Computed properties of CaIn2Po4 (I422)

This crystal was built from SrAl2Po4 (I422; itself a constructed crystal) by replacing Sr by Ca, then replacing Al by In.

The geometry is from r2SCAN (VASP, 450 eV cutoff) under symmetry constraints. Single-point runs followed with the hybrid HSE06 (VASP). Values from PBEsol (VASP) and the machine-learned potential PET-MAD-S 1.6 follow a separate relaxation.

Computing times, on virtual CPUs of a shared Intel Xeon server
Method | k-points | One run
r2SCAN (VASP) | 7×7×7 | 2.6 min on 4 CPUs
PBEsol (VASP) | 7×7×7 | 2.5 min on 2 CPUs
TASK (VASP) | 7×7×7 | 16 min on 4 CPUs
HSE06 (VASP) | 6×6×6 | 32 min on 16 CPUs
PET-MAD-S 1.6 | n/a | under 1 s on 1 CPU
One run is the wall time to compute the 7-atom cell from scratch, at fixed geometry with those k-points, plus any analysis of its bands, orbitals and charges, which differs between methods. HSE06 (VASP) takes its exact exchange from every second k-point along each axis.

Spin-orbit coupling splits the 6p bands of Po by 2 eV or more, so the gaps, masses and densities of states of a method without it are rough.

The crystal is tetragonal, I422 (No. 97), with a = 8.464 Å, c = 7.245 Å. Its sites are In 4c (0, 1/2, 0); Ca 2a (0, 0, 0); Po 8j (0.309, 0.191, 1/4). Ca has 8 Po at 3.57 Å; In has 4 Po at 2.92 Å.

Band gap (eV): r2SCAN gives 0.45, HSE06 gives 0.70, PBEsol gives 0.00
Formation energy (eV/atom): r2SCAN gives −0.615, PBEsol gives −0.438, PET-MAD-S 1.6 gives −0.596
Volume per atom (Å³): r2SCAN gives 37.08, PBEsol gives 34.76, PET-MAD-S 1.6 gives 36.22
Bulk modulus (GPa): PET-MAD-S 1.6 gives 25
Harmonic-mean electron mass (m_e): r2SCAN gives 0.176
Harmonic-mean hole mass (m_e): r2SCAN gives 0.17

In r2SCAN the gap is indirect; the valence edge is mainly Po p; the conduction edge is mainly In s and Po p.

At 0 K, PET-MAD-S 1.6 finds no imaginary vibration in a supercell of 56 atoms.